Relaxed point defects in HgZn3Te4 (Pmn21)

Each is one defect in a periodic cell, named by the atoms that it adds and removes. Nearby atoms may have rearranged, and its site needn't be the most stable one. Unless it was free, the lattice is the bulk crystal's, which may come from another functional.

One interstitial Al atom (AlHg12Te48Zn36, charge +1), relaxed in r2SCAN+rVV10:
97
Lattice="8.721 7.551 -7.1916 -8.721 7.551 -7.1916 0 15.1021 7.1916" pbc="T T T"
Te -2.088 12.543 -11.779
Te 2.088 12.536 -11.785
Te 0 16.318 -11.544
Zn 0.005 13.793 -10.813
Zn -0.014 21.351 -10.841
Te -6.454 10.127 -8.175
Te -2.286 10.125 -8.177
Te 2.256 10.107 -8.185
Te 6.449 10.103 -8.188
Te -0.013 13.697 -8.183
Te -2.293 17.679 -8.199
Te 2.241 17.675 -8.166
Te -0.089 21.308 -8.209
Te 4.348 13.824 -7.993
Te -4.372 13.885 -7.949
Zn 4.345 16.313 -7.26
Zn 2.061 20.189 -7.301
Hg -0.021 8.796 -7.156
Zn -4.37 8.864 -7.209
Zn 4.352 8.871 -7.213
Zn 2.154 12.548 -7.24
Zn 6.536 12.538 -7.236
Zn -6.549 12.571 -7.224
Zn -2.199 12.569 -7.223
Hg -0.063 16.314 -7.17
Zn -4.374 16.411 -7.22
Zn -2.215 20.108 -7.215
Hg -0.011 23.934 -7.155
Al 4.351 18.984 -6.028
Te -2.078 4.985 -4.592
Te 2.097 4.992 -4.589
Te -4.364 8.955 -4.573
Te 4.357 8.951 -4.586
Te -6.637 12.535 -4.582
Te -2.079 12.531 -4.583
Te 2.082 12.52 -4.609
Te 6.639 12.517 -4.609
Te 4.357 16.443 -4.57
Te -4.362 16.518 -4.589
Te -2.092 20.083 -4.581
Te 2.053 20.122 -4.598
Te -4.362 24.062 -4.579
Te 4.357 24.1 -4.587
Te 0.001 8.768 -4.355
Te -0.011 16.326 -4.371
Te -0.016 23.896 -4.359
Zn 0.01 6.244 -3.621
Hg -4.352 6.307 -3.607
Hg 4.367 6.322 -3.562
Zn -6.545 10.089 -3.641
Zn -2.18 10.084 -3.646
Zn 2.177 10.082 -3.64
Zn 6.541 10.076 -3.643
Zn 0.017 13.798 -3.643
Hg -4.355 13.873 -3.639
Zn -6.537 17.642 -3.628
Zn -2.187 17.643 -3.625
Zn 2.144 17.635 -3.619
Zn 6.571 17.633 -3.615
Hg -4.356 21.431 -3.563
Zn -0.075 21.401 -3.579
Zn -2.194 25.21 -3.619
Zn 2.158 25.207 -3.622
Hg 4.364 13.755 -3.526
Hg 4.365 21.509 -3.523
Te -0.013 6.143 -0.99
Te -2.267 10.115 -0.981
Te 2.272 10.135 -1.002
Te 0.06 13.751 -1.012
Te -6.456 17.684 -0.992
Te -2.284 17.681 -0.993
Te 2.269 17.688 -0.998
Te 6.431 17.689 -0.998
Te -0.018 21.259 -0.969
Te -4.368 13.911 -0.795
Te -4.367 21.438 -0.763
Te 4.353 13.892 -0.744
Te 4.35 21.435 -0.743
Zn -2.09 12.622 -0.102
Hg 0.004 1.245 0.039
Hg 0.037 8.766 0.018
Zn 2.196 12.569 -0.022
Zn -4.373 16.449 -0.017
Hg -0.007 16.38 0.035
Zn 4.351 16.421 -0.017
Zn -6.538 20.129 -0.032
Zn -2.2 20.124 -0.029
Zn 2.165 20.126 -0.028
Zn 6.535 20.127 -0.024
Te 2.095 12.533 2.611
Te -2.054 12.568 2.595
Te 0.007 8.776 2.818
Te 0.015 16.345 2.833
Zn 0.076 13.848 3.612
Zn -2.16 17.654 3.565
Zn 2.194 17.662 3.575
Te -0.002 13.708 6.224

One interstitial N atom (Hg6NTe24Zn18, charge -3), loosely relaxed in r2SCAN+rVV10:
49
Lattice="0 7.551 -7.1916 8.721 0 -7.1916 -8.721 -7.551 -7.1916" pbc="T T T"
Te 0.031 1.184 -18.872
Zn -0.022 -1.306 -18.097
Te -0.001 -1.352 -15.47
Te -4.461 -1.19 -15.256
Te 2.397 2.412 -15.248
Zn -2.254 -2.499 -14.659
Zn 2.266 -2.485 -14.725
Hg -0.057 -6.227 -14.468
Zn 6.467 4.991 -14.46
Zn 4.54 1.237 -14.392
Zn -4.463 1.269 -14.262
Hg 0.02 1.304 -14.2
Te -2.34 -2.534 -12.075
Te 2.404 -2.47 -12.141
Te -4.24 -6.029 -11.784
Te -6.613 -2.524 -11.803
Te 4.359 1.424 -11.764
Te 2.049 4.973 -11.754
Te 6.563 5.018 -11.803
Te -4.508 1.62 -11.687
Te -0.001 1.036 -11.434
Zn 0.041 -1.86 -11.256
Zn -6.459 -5.019 -10.905
Hg -4.338 -0.988 -10.886
Hg 4.278 6.487 -10.885
Zn -2.167 2.452 -10.773
Zn 2.115 2.493 -10.762
Zn 6.522 2.582 -10.823
Hg 4.476 -1.193 -10.711
Zn -1.481 -4.534 -10.48
Zn 1.652 -4.538 -10.526
N 0.093 -3.46 -10.014
Te 0.023 -1.927 -8.5
Te -6.429 -5 -8.264
Te 6.326 2.555 -8.221
Te -0.04 6.166 -8.167
Te -2.346 -5.137 -8.076
Te -4.19 -1.265 -8.085
Te -2.14 2.544 -8.138
Te 2.107 2.533 -8.146
Te 4.271 -1.23 -7.924
Zn 2.148 4.976 -7.254
Zn -2.119 -2.676 -7.16
Zn 2.137 -2.666 -7.177
Zn 4.19 1.341 -7.17
Hg -0.056 0.508 -7.073
Te -1.998 -2.588 -4.525
Te 0.008 1.355 -4.242
Zn 0.026 -1.184 -3.603

One interstitial N atom (Hg6NTe24Zn18, charge -1), loosely relaxed in r2SCAN+rVV10:
49
Lattice="0 7.551 -7.1916 8.721 0 -7.1916 -8.721 -7.551 -7.1916" pbc="T T T"
Te 0.022 1.18 -18.754
Zn 0.091 -1.318 -17.937
Te 2.29 2.57 -15.638
Te 0.159 -1.524 -15.335
Te -4.266 -1.377 -15.153
Zn 4.249 1.229 -14.468
Zn 2.203 -3.133 -14.422
Zn -2.047 -2.592 -14.411
Zn -4.256 1.163 -14.428
Hg 0.152 1.173 -14.38
Zn 6.596 4.891 -14.376
Hg -0.029 -6.484 -14.341
N 2.078 -3.42 -12.537
Te 2.072 -1.527 -11.921
Te -4.286 -6.161 -11.789
Te -6.568 -2.574 -11.797
Te -1.945 -2.577 -11.758
Te -4.321 1.314 -11.814
Te 4.406 1.529 -11.834
Te 2.108 5.014 -11.794
Te 6.731 5.01 -11.751
Te -0.078 1.411 -11.55
Zn 2.197 -4.858 -11.323
Zn -6.512 -5.058 -10.956
Zn -2.114 -5.017 -10.785
Zn -2.273 2.639 -10.848
Zn 2.197 2.563 -10.836
Zn 6.573 2.58 -10.821
Hg 4.417 6.289 -10.764
Hg -4.236 -1.307 -10.71
Zn -0.078 -1.125 -10.619
Hg 4.37 -1.13 -10.537
Te -6.409 -5.409 -8.373
Te -2.211 -5.04 -8.158
Te -2.324 2.485 -8.213
Te 2.303 2.47 -8.193
Te 6.505 2.504 -8.188
Te 0.029 6.001 -8.223
Te -0.027 -1.447 -8.06
Te -4.472 -1.372 -7.938
Te 4.431 -1.301 -7.794
Zn 2.195 -2.651 -7.246
Zn -2.27 -2.562 -7.199
Hg -0.04 1.237 -7.192
Zn 4.412 1.265 -7.206
Zn 2.225 4.93 -7.23
Te -2.173 -2.467 -4.561
Te -0.006 1.229 -4.393
Zn -0.01 -1.317 -3.66

One interstitial N atom (Hg6NTe24Zn18, charge -2, atomic moments summing to 0.6 μB), loosely relaxed in r2SCAN+rVV10:
49
Lattice="0 7.551 -7.1916 8.721 0 -7.1916 -8.721 -7.551 -7.1916" pbc="T T T"
Te 0.037 1.309 -18.762
Zn 0.001 -1.243 -18.094
Te -0.004 -1.408 -15.478
Te -4.443 -1.231 -15.276
Te 2.341 2.421 -15.257
Zn 2.259 -2.587 -14.785
Zn -2.266 -2.598 -14.736
Hg -0.025 -6.202 -14.352
Zn 4.457 1.148 -14.423
Zn 6.492 4.963 -14.438
Zn -4.432 1.229 -14.315
Hg -0.004 1.21 -14.224
Te -2.287 -2.541 -12.154
Te 2.352 -2.506 -12.189
Te -4.216 -6.024 -11.784
Te -6.629 -2.543 -11.804
Te 4.383 1.365 -11.796
Te 6.607 5.007 -11.8
Te -4.527 1.568 -11.748
Te 2.077 4.933 -11.662
Te 0.014 1.061 -11.423
Zn 0.038 -1.635 -11.292
Zn -6.489 -5.075 -10.973
Hg -4.31 -1.037 -10.96
Zn 6.568 2.535 -10.887
Hg 4.326 6.494 -10.899
Zn -2.224 2.392 -10.836
Zn 2.188 2.445 -10.77
Hg 4.384 -1.245 -10.7
Zn -1.425 -4.311 -10.399
Zn 1.537 -4.308 -10.418
N 0.061 -3.058 -9.906
Te -6.433 -5.086 -8.326
Te 6.37 2.457 -8.282
Te 0.012 -1.813 -8.207
Te -2.252 2.516 -8.191
Te 2.225 2.516 -8.159
Te -2.319 -5.114 -8.086
Te -4.221 -1.322 -8.138
Te -0.037 6.168 -8.12
Te 4.273 -1.302 -7.916
Hg -0.032 0.891 -7.242
Zn 4.263 1.247 -7.153
Zn 2.151 4.981 -7.241
Zn -2.192 -2.694 -7.069
Zn 2.165 -2.711 -7.055
Te -2.047 -2.623 -4.461
Te 0.008 1.221 -4.364
Zn 0.01 -1.279 -3.551

One interstitial N atom (Hg6NTe24Zn18, atomic moments summing to 0.7 μB), loosely relaxed in r2SCAN+rVV10:
49
Lattice="0 7.551 -7.1916 8.721 0 -7.1916 -8.721 -7.551 -7.1916" pbc="T T T"
Te 0.018 1.201 -18.772
Zn 0.103 -1.318 -17.956
Te 2.285 2.56 -15.625
Te 0.15 -1.554 -15.342
Te -4.283 -1.375 -15.164
Zn 4.249 1.202 -14.484
Hg -0.037 -6.496 -14.366
Zn 2.231 -3.063 -14.398
Zn -2.075 -2.598 -14.419
Hg 0.123 1.141 -14.433
Zn -4.282 1.156 -14.444
Zn 6.587 4.88 -14.392
N 2.189 -3.344 -12.45
Te 2.109 -1.446 -11.872
Te -4.298 -6.16 -11.787
Te -6.582 -2.591 -11.821
Te -1.954 -2.561 -11.764
Te -4.347 1.33 -11.827
Te 4.404 1.531 -11.838
Te 2.115 4.995 -11.801
Te 6.731 5.007 -11.765
Te -0.072 1.38 -11.586
Zn 2.177 -4.867 -11.251
Zn -6.52 -5.061 -10.935
Zn -2.125 -5.009 -10.797
Zn -2.281 2.593 -10.824
Zn 2.176 2.551 -10.825
Zn 6.593 2.585 -10.806
Hg 4.422 6.292 -10.775
Hg -4.285 -1.316 -10.747
Zn -0.129 -1.106 -10.583
Hg 4.6 -0.999 -10.517
Te -6.422 -5.354 -8.34
Te -2.223 -5.063 -8.174
Te -2.324 2.463 -8.205
Te 2.297 2.46 -8.198
Te 6.49 2.494 -8.184
Te 0.016 5.996 -8.231
Te -4.456 -1.383 -7.954
Te -0.038 -1.44 -8.042
Te 4.401 -1.313 -7.81
Zn 2.213 4.923 -7.256
Zn 2.165 -2.662 -7.247
Zn -2.266 -2.596 -7.219
Hg -0.027 1.249 -7.165
Zn 4.399 1.259 -7.202
Te -2.151 -2.524 -4.578
Te -0.008 1.213 -4.379
Zn 0.003 -1.334 -3.664

One interstitial N atom (Hg12NTe48Zn36, charge +1), relaxed in r2SCAN+rVV10:
97
Lattice="8.721 7.551 -7.1916 -8.721 7.551 -7.1916 0 15.1021 7.1916" pbc="T T T"
Te -2.139 12.674 -11.796
Te 2.112 12.673 -11.795
Te -0.008 16.361 -11.58
Zn -0.013 13.851 -10.803
Zn -0.002 21.391 -10.795
Te -6.468 10.117 -8.163
Te 6.424 10.116 -8.164
Te -2.302 10.153 -8.172
Te 2.266 10.154 -8.166
Te -0.012 13.686 -8.176
Te -2.285 17.617 -8.242
Te 2.264 17.615 -8.246
Te -0.004 21.251 -8.164
Te -4.386 13.89 -7.922
Te 4.35 13.893 -7.921
Zn -2.206 20.064 -7.357
Zn 2.206 20.065 -7.373
Zn 4.333 8.846 -7.225
Zn -4.373 8.856 -7.222
Zn -6.562 12.569 -7.209
Zn -2.2 12.588 -7.204
Zn 2.176 12.585 -7.188
Zn 6.522 12.57 -7.213
Hg -0.008 16.319 -7.193
Zn -4.371 16.414 -7.201
Zn 4.355 16.418 -7.203
Hg -0.007 23.858 -7.158
Hg -0.018 8.95 -7.034
Te -1.845 19.883 -4.727
Te 1.855 19.867 -4.744
N 0.012 20.812 -4.677
Te -4.351 8.975 -4.598
Te 4.331 8.974 -4.599
Te -2.098 12.526 -4.574
Te 2.098 12.53 -4.562
Te -6.637 12.573 -4.575
Te 6.634 12.57 -4.58
Te 4.336 16.55 -4.565
Te -4.347 16.553 -4.563
Te -4.337 24.075 -4.582
Te 4.295 24.062 -4.58
Te -2.117 4.954 -4.533
Te 2.092 4.961 -4.54
Te -0.005 16.19 -4.377
Te -0.017 24.242 -4.371
Te -0.01 8.79 -4.264
Zn -6.545 10.102 -3.685
Zn 6.531 10.101 -3.684
Zn -0.01 6.229 -3.611
Zn -2.207 10.104 -3.586
Zn 2.188 10.101 -3.588
Zn -0.001 13.705 -3.563
Hg -4.35 13.9 -3.588
Hg 4.36 13.896 -3.572
Zn -6.549 17.68 -3.617
Zn 6.535 17.685 -3.624
Hg -4.161 21.446 -3.593
Hg 4.118 21.429 -3.603
Zn -2.267 25.384 -3.605
Zn 2.227 25.387 -3.601
Hg -4.331 6.388 -3.517
Hg 4.302 6.391 -3.517
Zn -2.113 17.498 -3.547
Zn 2.105 17.495 -3.546
Zn -0.001 22.004 -3.167
Te -0.018 6.144 -0.978
Te -2.285 10.131 -0.957
Te 2.268 10.13 -0.958
Te -6.464 17.671 -0.982
Te 6.446 17.671 -0.988
Te -0.004 13.68 -0.938
Te -2.267 17.662 -0.946
Te 2.243 17.669 -0.943
Te -4.353 13.884 -0.771
Te 4.348 13.888 -0.761
Te -4.347 21.426 -0.785
Te 4.322 21.422 -0.799
Te -0.016 21.333 -0.741
Zn 6.513 20.113 -0.051
Hg -0.021 1.209 0.001
Hg -0.008 8.772 0.023
Zn -2.19 12.566 0.012
Zn 2.187 12.567 0.008
Zn -4.385 16.403 -0.026
Zn 4.367 16.417 -0.027
Zn -6.545 20.119 -0.049
Zn -2.234 20.097 0.039
Zn 2.207 20.11 0.03
Hg -0.01 16.303 0.064
Te -2.195 12.591 2.643
Te 2.174 12.586 2.644
Te -0.007 8.814 2.832
Te -0.017 16.313 2.86
Zn -0.013 13.787 3.57
Zn -2.21 17.596 3.593
Zn 2.165 17.61 3.596
Te -0.015 13.682 6.198

One interstitial P atom (Hg6PTe24Zn18, charge -3), loosely relaxed in r2SCAN+rVV10:
49
Lattice="0 7.551 -7.1916 8.721 0 -7.1916 -8.721 -7.551 -7.1916" pbc="T T T"
Te 0.391 0.988 -18.611
Zn 2.26 2.598 -17.857
Zn 0.216 -1.441 -17.847
Te 0.022 -1.356 -15.273
Te 2.316 2.617 -15.255
Te -4.295 -1.105 -15.013
Hg -0.483 -6.523 -14.587
Zn 4.297 1.111 -14.498
Zn -2.167 -2.649 -14.448
Hg -0.058 1.312 -14.361
Zn -4.226 1.47 -14.416
Zn 6.531 4.965 -14.444
Zn 1.051 -3.409 -13.931
P -1.007 -4.422 -13.503
Te 4.409 1.352 -11.924
Te -4.105 -6.109 -11.835
Te -6.428 -2.563 -11.772
Te -4.262 1.575 -11.769
Te 6.797 5.023 -11.847
Te 2.086 -2.53 -11.674
Te 2.283 5.085 -11.697
Te -2.098 -2.188 -11.565
Te 0.176 1.352 -11.524
Zn -1.736 -4.9 -11.303
Zn 6.648 2.494 -11.011
Zn -6.246 -4.969 -10.796
Hg 4.447 -1.249 -10.835
Zn -2.035 2.574 -10.829
Zn 0.083 -1.159 -10.667
Zn 2.395 2.614 -10.733
Hg 4.615 6.407 -10.616
Hg -4.328 -0.964 -10.507
Te 5.419 3.037 -8.875
Te -2.186 -4.92 -8.376
Te 0.018 6.023 -8.263
Te -6.42 -5.177 -8.224
Te -2.379 2.528 -8.217
Te 0.062 -1.366 -8.052
Te 2.118 2.541 -8.091
Te 4.415 -1.205 -7.997
Te -4.574 -1.408 -7.812
Zn -2.243 -2.5 -7.343
Zn 4.39 1.329 -7.257
Zn 2.257 5.046 -7.205
Zn 2.265 -2.49 -7.132
Hg -0.143 1.304 -7.083
Te -1.98 -2.542 -4.658
Te 0.163 1.285 -4.296
Zn 0.095 -1.28 -3.694

One interstitial P atom (Hg6PTe24Zn18, charge -1), loosely relaxed in r2SCAN+rVV10:
49
Lattice="0 7.551 -7.1916 8.721 0 -7.1916 -8.721 -7.551 -7.1916" pbc="T T T"
Te 0.046 1.301 -18.644
Zn -0.125 -1.233 -18.172
Zn 2.314 2.445 -17.838
Te -0.499 -2.197 -15.82
Te 2.447 2.648 -15.263
Te -4.577 -1.173 -15.144
Zn -2.642 -2.718 -14.45
Hg 0.079 1.431 -14.407
Zn 6.495 5.039 -14.442
Hg 0.036 -6.103 -14.273
Zn -4.369 1.344 -14.347
Zn 4.462 1.316 -14.331
Zn 2.63 -2.368 -14.186
P 0.8 -0.936 -14.235
Zn 0.104 -1.276 -12.007
Te -2.13 -2.611 -11.881
Te 6.531 4.936 -11.838
Te -4.391 -6.102 -11.659
Te -6.653 -2.49 -11.727
Te -4.28 1.369 -11.72
Te 4.329 1.387 -11.713
Te 2.051 5.013 -11.717
Te 2.294 -2.699 -11.589
Te 0.011 1.336 -11.466
Zn -2.169 -4.986 -10.764
Zn 6.518 2.502 -10.774
Zn -6.565 -4.921 -10.698
Hg -4.314 -1.261 -10.713
Zn -2.147 2.571 -10.719
Zn 2.177 2.564 -10.718
Hg 4.337 6.321 -10.749
Hg 4.42 -1.199 -10.606
Te 0.092 -1.417 -8.379
Te -2.259 -4.973 -8.135
Te -6.377 -4.821 -8.071
Te 6.295 2.357 -8.143
Te -2.185 2.591 -8.108
Te 2.228 2.58 -8.084
Te -0.058 6.276 -8.075
Te -4.013 -1.176 -7.94
Te 4.309 -1.224 -7.835
Zn 2.103 -2.466 -7.163
Zn 2.041 5.026 -7.152
Zn -1.897 -2.516 -7.146
Hg 0.013 1.043 -7.124
Zn 4.223 1.251 -7.073
Te -2.047 -2.527 -4.503
Te 0.026 1.274 -4.299
Zn 0.014 -1.256 -3.509

One interstitial P atom (Hg6PTe24Zn18, charge +1), relaxed in r2SCAN+rVV10:
49
Lattice="0 7.551 -7.1916 8.721 0 -7.1916 -8.721 -7.551 -7.1916" pbc="T T T"
Te -0.035 1.183 -18.788
Zn -0.064 -1.291 -18.039
Zn 2.074 2.466 -17.974
Te -0.093 -1.359 -15.432
Te 2.307 2.504 -15.363
Te -4.37 -1.24 -15.117
Zn 1.923 -2.674 -14.539
Zn 6.534 4.97 -14.463
Hg -0.015 -6.347 -14.389
Zn -2.196 -2.544 -14.383
Zn -4.363 1.307 -14.403
Hg 0.013 1.252 -14.352
Zn 4.354 1.27 -14.28
Te 1.748 -2.771 -11.94
Te -4.377 -6.172 -11.8
Te -6.712 -2.577 -11.778
Te -4.36 1.551 -11.769
Te 6.626 5.013 -11.833
Te 2.111 5.064 -11.773
Te -2.08 -2.583 -11.735
Te 4.366 1.615 -11.706
Te 0.09 1.196 -11.572
Hg -4.391 -1.16 -11.322
Zn -2.208 -5.076 -10.87
Zn -6.516 -5.035 -10.852
Zn 0.003 -1.252 -10.814
Zn -2.067 2.45 -10.785
Zn 2.14 2.643 -10.775
Zn 6.592 2.637 -10.77
Hg 4.391 6.301 -10.727
Hg 4.406 -0.942 -10.627
Te -2.267 -5.08 -8.259
Te -6.45 -5.075 -8.243
Te 0.109 -1.341 -8.235
Te -2.312 2.51 -8.189
Te 2.271 2.57 -8.164
Te 6.454 2.575 -8.16
Te -0.02 6.126 -8.207
Te 4.359 -1.231 -7.918
Te -4.352 -1.373 -7.511
Zn -1.958 -2.652 -7.446
Zn 2.185 -2.588 -7.217
Hg -0.019 1.285 -7.163
Zn 4.356 1.315 -7.216
Zn 2.149 5.018 -7.228
P -4.219 -2.585 -5.248
Te -1.568 -2.837 -4.837
Te -0.012 1.299 -4.377
Zn 0.045 -1.176 -3.607

One interstitial P atom (Hg6PTe24Zn18, charge +3), loosely relaxed in r2SCAN+rVV10:
49
Lattice="0 7.551 -7.1916 8.721 0 -7.1916 -8.721 -7.551 -7.1916" pbc="T T T"
Te -0.044 1.23 -18.789
Zn -0.036 -1.269 -18.026
Zn 2.061 2.458 -17.963
Te -0.076 -1.384 -15.421
Te 2.266 2.527 -15.385
Te -4.389 -1.302 -15.201
Zn -2.222 -2.57 -14.501
Zn 2.03 -2.541 -14.522
Zn -4.384 1.186 -14.506
Zn 4.355 1.29 -14.486
Hg -0.047 -6.323 -14.394
Hg -0.03 1.228 -14.427
Zn 6.54 4.944 -14.424
Te -1.962 -2.581 -11.857
Te 4.381 1.503 -11.868
Te -4.378 -6.124 -11.764
Te 2.204 -2.614 -11.822
Te -6.661 -2.505 -11.802
Te -4.336 1.496 -11.822
Te 2.016 4.98 -11.803
Te 6.628 5 -11.806
Te 0.122 1.249 -11.636
Zn -6.518 -4.957 -10.811
Zn -2.192 -5.022 -10.831
Zn -2.007 2.448 -10.757
Zn 2.229 2.572 -10.776
Zn 6.549 2.59 -10.807
Hg 4.351 6.321 -10.817
Hg -4.295 -1.735 -10.651
Zn -0.167 -1.128 -10.71
Hg 4.344 -0.88 -10.553
Te -6.463 -5.022 -8.177
Te -2.295 -5.003 -8.197
Te 0.069 -1.401 -8.178
Te -2.246 2.513 -8.187
Te 2.299 2.533 -8.179
Te 6.428 2.533 -8.202
Te -0.013 6.121 -8.139
Te -4.374 -1.264 -7.914
Te 4.369 -1.269 -7.864
Zn -2.097 -2.535 -7.318
Zn 2.196 -2.6 -7.227
Hg 0.041 1.248 -7.163
Zn 4.359 1.299 -7.183
Zn 2.177 4.973 -7.244
P -4.324 -3.65 -5.623
Te -2.172 -2.623 -4.602
Te 0.014 1.331 -4.377
Zn 0.284 -1.054 -3.466

One interstitial P atom (Hg6PTe24Zn18, charge -2, atomic moments summing to 0.6 μB), loosely relaxed in r2SCAN+rVV10:
49
Lattice="0 7.551 -7.1916 8.721 0 -7.1916 -8.721 -7.551 -7.1916" pbc="T T T"
Te -0.032 1.112 -18.822
Zn 2.096 2.506 -18.349
Zn 0.067 -1.416 -17.984
Te 2.932 2.962 -15.963
Te -0.158 -1.287 -15.423
Te -4.385 -1.371 -15.16
Hg 0.211 -6.379 -14.464
Zn -4.491 1.177 -14.536
Hg -0.124 1.746 -14.503
Zn -2.133 -2.576 -14.397
Zn 6.566 4.965 -14.357
Zn 4.338 1.303 -14.267
Zn 1.983 -0.953 -13.958
P 2.012 1.352 -13.455
Te -4.424 1.281 -11.908
Te -4.371 -6.281 -11.78
Te -6.625 -2.716 -11.815
Te -2.105 -2.647 -11.762
Te 2.009 -2.467 -11.836
Te 2.087 4.815 -11.795
Te 6.691 4.891 -11.732
Te 4.658 1.233 -11.567
Te -0.321 1.072 -11.299
Zn 2.13 2.21 -11.17
Zn -2.191 -5.115 -10.935
Hg -4.403 -1.314 -10.765
Hg 4.35 6.145 -10.774
Zn -6.466 -5.135 -10.668
Zn 6.755 2.456 -10.705
Zn -0.066 -1.407 -10.629
Hg 4.322 -1.425 -10.59
Zn -2.404 2.421 -10.61
Te -2.459 -4.97 -8.306
Te 2.334 2.433 -8.35
Te 0.026 6.053 -8.186
Te -6.406 -4.806 -8.1
Te 6.56 2.523 -8.096
Te -0.05 -1.532 -8.023
Te -4.342 -1.199 -7.977
Te -2.191 2.496 -7.988
Te 4.415 -1.217 -7.807
Zn 2.17 4.822 -7.267
Zn 2.194 -2.631 -7.236
Hg 0.134 1.204 -7.152
Zn 4.407 1.326 -7.23
Zn -2.306 -2.59 -7.136
Te -2.133 -2.725 -4.512
Te 0.141 1.095 -4.322
Zn 0.005 -1.459 -3.636

One interstitial P atom (Hg6PTe24Zn18, atomic moments summing to 0.6 μB), loosely relaxed in r2SCAN+rVV10:
49
Lattice="0 7.551 -7.1916 8.721 0 -7.1916 -8.721 -7.551 -7.1916" pbc="T T T"
P -0.891 0.731 -18.808
Zn -0.05 -1.258 -17.942
Zn 2.695 2.827 -17.907
Te 2.289 2.538 -15.368
Te 0.068 -1.463 -15.324
Te -4.295 -1.237 -15.095
Zn 2.273 -2.639 -14.41
Hg -0.059 1.193 -14.422
Zn 4.342 1.235 -14.417
Zn -4.384 1.337 -14.421
Zn 6.556 4.875 -14.378
Zn -2.123 -2.545 -14.325
Te 0.665 -5.046 -12.257
Te -4.649 -6.152 -11.761
Te 2.368 -2.249 -11.76
Te -4.151 1.408 -11.794
Te 4.372 1.445 -11.798
Te 2.141 4.986 -11.792
Te -2.037 -2.659 -11.705
Te -6.643 -2.414 -11.746
Te 6.623 4.933 -11.742
Te 0.079 1.199 -11.599
Zn -2.408 -5.196 -10.838
Zn 0.087 -1.34 -10.812
Hg -4.25 -1.243 -10.772
Zn -2.02 2.546 -10.829
Zn 2.191 2.541 -10.816
Zn 6.517 2.516 -10.812
Zn -6.647 -4.846 -10.713
Hg 4.389 6.322 -10.706
Hg 4.677 -1.072 -10.632
Te 0.027 5.969 -8.271
Te -2.288 -4.995 -8.225
Te 0.055 -1.403 -8.182
Te -2.296 2.489 -8.213
Te 2.208 2.568 -8.184
Te 6.348 2.595 -8.197
Te -6.566 -5.111 -8.102
Te -4.322 -1.275 -7.98
Te 4.428 -1.241 -7.877
Zn -2.145 -2.546 -7.264
Zn 2.214 -2.558 -7.228
Zn 4.258 1.333 -7.189
Zn 2.239 5.016 -7.173
Hg -0.042 1.229 -7.123
Hg 7.676 0.526 -6.898
Te -1.992 -2.562 -4.627
Te -0.014 1.283 -4.331
Zn 0.07 -1.263 -3.699

One interstitial P atom (Hg6PTe24Zn18, charge +2, atomic moments summing to 0.6 μB), relaxed in r2SCAN+rVV10:
49
Lattice="0 7.551 -7.1916 8.721 0 -7.1916 -8.721 -7.551 -7.1916" pbc="T T T"
Te -0.018 1.207 -18.787
Zn -0.047 -1.285 -18.05
Zn 2.104 2.46 -17.955
Te -0.098 -1.37 -15.434
Te 2.296 2.505 -15.352
Te -4.377 -1.239 -15.128
Zn 1.941 -2.654 -14.562
Zn 6.54 4.958 -14.454
Hg -0.023 -6.34 -14.392
Zn -2.214 -2.553 -14.413
Hg -0.001 1.231 -14.373
Zn -4.362 1.301 -14.405
Zn 4.361 1.296 -14.308
Te 1.803 -2.697 -11.877
Te -4.37 -6.17 -11.806
Te -6.691 -2.579 -11.775
Te -2.017 -2.599 -11.759
Te -4.356 1.521 -11.768
Te 2.089 5.037 -11.779
Te 6.622 5.005 -11.825
Te 4.373 1.545 -11.726
Te 0.068 1.258 -11.585
Hg -4.354 -1.201 -11.332
Zn -2.201 -5.082 -10.859
Zn -6.504 -5.031 -10.836
Zn -0.051 -1.171 -10.762
Zn -2.1 2.456 -10.762
Zn 2.168 2.621 -10.768
Zn 6.585 2.619 -10.771
Hg 4.331 -1.01 -10.663
Hg 4.394 6.317 -10.736
Te -6.448 -5.068 -8.222
Te -2.271 -5.069 -8.246
Te 0.094 -1.344 -8.197
Te -2.288 2.5 -8.172
Te 2.281 2.564 -8.166
Te 6.446 2.561 -8.166
Te -0.014 6.124 -8.177
Te 4.362 -1.261 -7.949
Te -4.356 -1.346 -7.613
Zn -1.963 -2.662 -7.405
Zn 2.187 -2.592 -7.218
Zn 4.355 1.297 -7.223
Zn 2.158 5.009 -7.226
Hg 0.009 1.294 -7.143
P -4.275 -2.668 -5.44
Te -1.712 -2.721 -4.709
Te 0.002 1.315 -4.367
Zn 0.123 -1.128 -3.557
